Relaxed surfaces of W3SiCu2C (Fd-3m)

Miller indices refer to the conventional cell with roughly a = 11.2 Å. A slab's termination, or an adsorbate's site, needn't be the most stable one. Unless it was free, the lattice is the bulk crystal's, which may come from another functional.

A (111) slab (8 C, 16 Cu, 8 Si and 24 W atoms), relaxed in r2SCAN with the first 28 atoms held:
56
Lattice="7.8478 0 0 -3.9239 6.7964 0 0 0 26.799" pbc="T T F"
Si 0.081 2.313 6.346
Si 3.842 2.313 6.346
Si 1.962 5.57 6.346
C -1.962 5.664 6.323
Cu 1.962 3.398 6.835
W 1.962 0.656 7.225
W -0.413 4.769 7.225
W 4.337 4.769 7.225
Cu 4.631 0.408 7.408
Cu 7.14 0.408 7.408
Cu 5.886 2.581 7.408
W 0.448 2.524 8.939
W 3.476 2.524 8.939
W 1.962 5.146 8.939
C 1.962 1.116 9.276
Si 5.886 1.133 9.316
C -0.015 4.539 9.276
C 3.939 4.539 9.276
W -1.962 3.923 9.753
W -3.469 6.534 9.753
W -0.455 6.534 9.753
Cu -0.69 1.867 11.208
Cu 4.614 1.867 11.208
Cu 1.962 6.461 11.208
W 1.962 1.658 11.355
W 0.455 4.268 11.355
W 3.469 4.268 11.355
Cu -1.962 5.664 11.771
Si -1.962 3.4 12.526
C 1.962 3.398 12.524
Si -3.923 6.796 12.526
Si -0.001 6.796 12.526
Cu 5.886 1.133 13.3
W 0.449 2.525 13.689
W 3.475 2.525 13.689
W 1.962 5.145 13.689
Cu 1.962 0.34 13.868
Cu -0.687 4.927 13.868
Cu 4.611 4.927 13.868
W 4.34 0.24 15.287
W 7.432 0.24 15.287
W 5.886 2.918 15.287
C -0.001 2.265 15.703
C 3.925 2.265 15.703
C 1.962 5.665 15.703
Si -1.962 5.664 15.796
W 1.962 1.679 16.204
W 0.473 4.258 16.204
W 3.451 4.258 16.204
W -0.672 1.878 17.598
W 4.596 1.878 17.598
W 1.962 6.439 17.598
Cu -1.962 4.196 17.66
Cu -3.233 6.397 17.66
Cu -0.691 6.397 17.66
Cu 1.962 3.398 18.147

A (111) slab (8 C, 16 Cu, 8 Si and 24 W atoms), relaxed in r2SCAN with the first 28 atoms held:
56
Lattice="7.8478 0 0 -3.9239 6.7964 0 0 0 26.799" pbc="T T F"
Cu 1.962 3.398 6.163
Cu -1.962 4.197 6.642
Cu -3.232 6.397 6.642
Cu -0.692 6.397 6.642
W -0.672 1.877 6.698
W 4.596 1.877 6.698
W 1.962 6.44 6.698
W 1.962 1.676 8.104
W 0.47 4.259 8.104
W 3.454 4.259 8.104
Si -1.962 5.664 8.511
C -0.005 2.263 8.591
C 3.929 2.263 8.591
C 1.962 5.669 8.591
W 4.338 0.239 9.016
W 7.434 0.239 9.016
W 5.886 2.92 9.016
Cu 1.962 0.336 10.451
Cu -0.69 4.93 10.451
Cu 4.614 4.93 10.451
W 0.455 2.528 10.599
W 3.469 2.528 10.599
W 1.962 5.138 10.599
Cu 5.886 1.133 11.015
Si 0 0 11.771
Si 3.924 0 11.771
Si -1.962 3.398 11.771
C 1.962 3.398 11.771
Cu -1.962 5.664 12.529
W 1.962 1.649 12.956
W 0.447 4.273 12.956
W 3.476 4.273 12.956
Cu -0.693 1.866 13.072
Cu 4.616 1.866 13.072
Cu 1.962 6.463 13.072
W -1.962 3.913 14.531
W -3.478 6.539 14.531
W -0.446 6.539 14.531
C 1.962 1.107 15.029
Si 5.886 1.133 14.973
C -0.022 4.544 15.029
C 3.946 4.544 15.029
W 0.45 2.525 15.352
W 3.474 2.525 15.352
W 1.962 5.144 15.352
Cu 4.632 0.409 16.884
Cu 7.14 0.409 16.884
Cu 5.886 2.581 16.884
W 1.962 0.659 17.074
W -0.41 4.768 17.074
W 4.334 4.768 17.074
Cu 1.962 3.398 17.453
Si 0.082 2.313 17.948
Si 3.842 2.313 17.948
Si 1.962 5.569 17.948
C -1.962 5.664 17.968

A (111) slab with N added as an adsorbate (8 C, 16 Cu, 1 N, 8 Si and 24 W atoms), relaxed in r2SCAN with the first 28 atoms held:
57
Lattice="7.8478 0 0 -3.9239 6.7964 0 0 0 26.799" pbc="T T F"
Si 0.081 2.313 6.346
Si 3.842 2.313 6.346
Si 1.962 5.57 6.346
C -1.962 5.664 6.323
Cu 1.962 3.398 6.835
W 1.962 0.656 7.225
W -0.413 4.769 7.225
W 4.337 4.769 7.225
Cu 4.631 0.408 7.408
Cu 7.14 0.408 7.408
Cu 5.886 2.581 7.408
W 0.448 2.524 8.939
W 3.476 2.524 8.939
W 1.962 5.146 8.939
C 1.962 1.116 9.276
Si 5.886 1.133 9.316
C -0.015 4.539 9.276
C 3.939 4.539 9.276
W -1.962 3.923 9.753
W -3.469 6.534 9.753
W -0.455 6.534 9.753
Cu -0.69 1.867 11.208
Cu 4.614 1.867 11.208
Cu 1.962 6.461 11.208
W 1.962 1.658 11.355
W 0.455 4.268 11.355
W 3.469 4.268 11.355
Cu -1.962 5.664 11.771
Si 3.923 -0.001 12.535
Si -1.963 3.402 12.522
C 1.965 3.4 12.517
Si -3.921 6.794 12.522
Cu 5.89 1.135 13.298
W 0.456 2.529 13.69
W 3.471 2.522 13.689
W 1.958 5.143 13.689
Cu 1.96 0.339 13.874
Cu -0.688 4.926 13.874
Cu 4.615 4.93 13.86
W 4.341 0.241 15.282
W 7.432 0.247 15.281
W 5.892 2.914 15.281
C 0.012 2.273 15.71
C 3.947 2.255 15.699
C 1.964 5.689 15.699
Si -1.957 5.667 15.806
W 1.97 1.676 16.211
W 0.475 4.266 16.211
W 3.44 4.251 16.151
W -0.688 1.868 17.575
Cu -1.98 4.169 17.644
Cu -3.265 6.395 17.644
W 4.521 1.909 17.672
Cu -0.742 6.368 17.724
W 1.952 6.359 17.672
Cu 2.062 3.456 18.141
N 4.678 0.435 18.89

A (111) slab with N added as an adsorbate (8 C, 16 Cu, 1 N, 8 Si and 24 W atoms), relaxed in r2SCAN with the first 28 atoms held:
57
Lattice="7.8478 0 0 -3.9239 6.7964 0 0 0 26.799" pbc="T T F"
Si 0.081 2.313 6.346
Si 3.842 2.313 6.346
Si 1.962 5.57 6.346
C -1.962 5.664 6.323
Cu 1.962 3.398 6.835
W 1.962 0.656 7.225
W -0.413 4.769 7.225
W 4.337 4.769 7.225
Cu 4.631 0.408 7.408
Cu 7.14 0.408 7.408
Cu 5.886 2.581 7.408
W 0.448 2.524 8.939
W 3.476 2.524 8.939
W 1.962 5.146 8.939
C 1.962 1.116 9.276
Si 5.886 1.133 9.316
C -0.015 4.539 9.276
C 3.939 4.539 9.276
W -1.962 3.923 9.753
W -3.469 6.534 9.753
W -0.455 6.534 9.753
Cu -0.69 1.867 11.208
Cu 4.614 1.867 11.208
Cu 1.962 6.461 11.208
W 1.962 1.658 11.355
W 0.455 4.268 11.355
W 3.469 4.268 11.355
Cu -1.962 5.664 11.771
Si -1.962 3.4 12.52
C 1.962 3.398 12.523
Si -3.923 6.796 12.52
Si -0.001 6.796 12.52
Cu 5.886 1.133 13.284
W 0.457 2.529 13.688
W 3.467 2.529 13.688
W 1.962 5.136 13.688
Cu 1.962 0.344 13.864
Cu -0.683 4.925 13.864
Cu 4.607 4.925 13.864
W 4.364 0.254 15.283
W 7.408 0.254 15.283
W 5.886 2.89 15.283
C -0.002 2.264 15.713
C 3.926 2.264 15.713
Si -1.962 5.664 15.742
C 1.962 5.666 15.713
W 1.962 1.667 16.216
W 0.463 4.264 16.216
W 3.461 4.264 16.216
W -0.64 1.896 17.639
W 4.564 1.896 17.639
Cu -1.962 4.222 17.596
Cu -3.21 6.384 17.596
Cu -0.714 6.384 17.596
W 1.962 6.403 17.639
Cu 1.962 3.398 18.134
N 5.886 1.133 18.963

A (111) slab with O added as an adsorbate (8 C, 16 Cu, 1 O, 8 Si and 24 W atoms), relaxed in r2SCAN with the first 28 atoms held:
57
Lattice="7.8478 0 0 -3.9239 6.7964 0 0 0 26.799" pbc="T T F"
Si 0.081 2.313 6.346
Si 3.842 2.313 6.346
Si 1.962 5.57 6.346
C -1.962 5.664 6.323
Cu 1.962 3.398 6.835
W 1.962 0.656 7.225
W -0.413 4.769 7.225
W 4.337 4.769 7.225
Cu 4.631 0.408 7.408
Cu 7.14 0.408 7.408
Cu 5.886 2.581 7.408
W 0.448 2.524 8.939
W 3.476 2.524 8.939
W 1.962 5.146 8.939
C 1.962 1.116 9.276
Si 5.886 1.133 9.316
C -0.015 4.539 9.276
C 3.939 4.539 9.276
W -1.962 3.923 9.753
W -3.469 6.534 9.753
W -0.455 6.534 9.753
Cu -0.69 1.867 11.208
Cu 4.614 1.867 11.208
Cu 1.962 6.461 11.208
W 1.962 1.658 11.355
W 0.455 4.268 11.355
W 3.469 4.268 11.355
Cu -1.962 5.664 11.771
Si -1.962 3.401 12.526
C 1.962 3.398 12.517
Si -3.922 6.795 12.526
Si -0.002 6.795 12.526
Cu 5.886 1.133 13.287
W 0.456 2.529 13.681
W 3.468 2.529 13.681
W 1.962 5.137 13.681
Cu 1.962 0.344 13.88
Cu -0.683 4.925 13.88
Cu 4.607 4.925 13.88
W 4.373 0.259 15.299
W 7.399 0.259 15.299
W 5.886 2.88 15.299
C 0.026 2.28 15.692
C 3.898 2.28 15.692
C 1.962 5.634 15.692
Si -1.962 5.664 15.766
W 1.962 1.656 16.251
W 0.454 4.269 16.251
W 3.47 4.269 16.251
W -0.659 1.885 17.613
W 4.583 1.885 17.613
Cu -1.962 4.223 17.623
Cu -3.21 6.384 17.623
Cu -0.714 6.384 17.623
W 1.962 6.425 17.613
Cu 1.962 3.398 18.161
O 5.886 1.133 19.04

A (111) slab with O added as an adsorbate (8 C, 16 Cu, 1 O, 8 Si and 24 W atoms), relaxed in r2SCAN with the first 28 atoms held:
57
Lattice="7.8478 0 0 -3.9239 6.7964 0 0 0 26.799" pbc="T T F"
Si 0.081 2.313 6.346
Si 3.842 2.313 6.346
Si 1.962 5.57 6.346
C -1.962 5.664 6.323
Cu 1.962 3.398 6.835
W 1.962 0.656 7.225
W -0.413 4.769 7.225
W 4.337 4.769 7.225
Cu 4.631 0.408 7.408
Cu 7.14 0.408 7.408
Cu 5.886 2.581 7.408
W 0.448 2.524 8.939
W 3.476 2.524 8.939
W 1.962 5.146 8.939
C 1.962 1.116 9.276
Si 5.886 1.133 9.316
C -0.015 4.539 9.276
C 3.939 4.539 9.276
W -1.962 3.923 9.753
W -3.469 6.534 9.753
W -0.455 6.534 9.753
Cu -0.69 1.867 11.208
Cu 4.614 1.867 11.208
Cu 1.962 6.461 11.208
W 1.962 1.658 11.355
W 0.455 4.268 11.355
W 3.469 4.268 11.355
Cu -1.962 5.664 11.771
Si 3.923 -0.001 12.528
C 1.965 3.4 12.519
Si 5.883 3.401 12.522
Si 3.925 6.792 12.522
Cu 5.885 1.132 13.296
W 0.451 2.526 13.682
W 3.474 2.529 13.697
W 1.965 5.142 13.697
Cu 1.965 0.338 13.868
Cu -0.687 4.931 13.868
Cu 4.61 4.927 13.863
W 4.341 0.241 15.296
W 7.435 0.235 15.262
W 5.883 2.923 15.262
C -0.015 2.257 15.685
C 3.934 2.269 15.711
C 1.97 5.67 15.711
Si -1.969 5.659 15.796
W 1.957 1.684 16.191
W 0.475 4.251 16.191
W 3.475 4.272 16.222
W -0.64 1.896 17.563
W 4.577 1.9 17.639
Cu -1.98 4.168 17.644
Cu -3.266 6.396 17.644
W 1.972 6.412 17.639
Cu -0.754 6.361 17.655
Cu 1.916 3.372 18.149
O 4.586 0.382 18.921
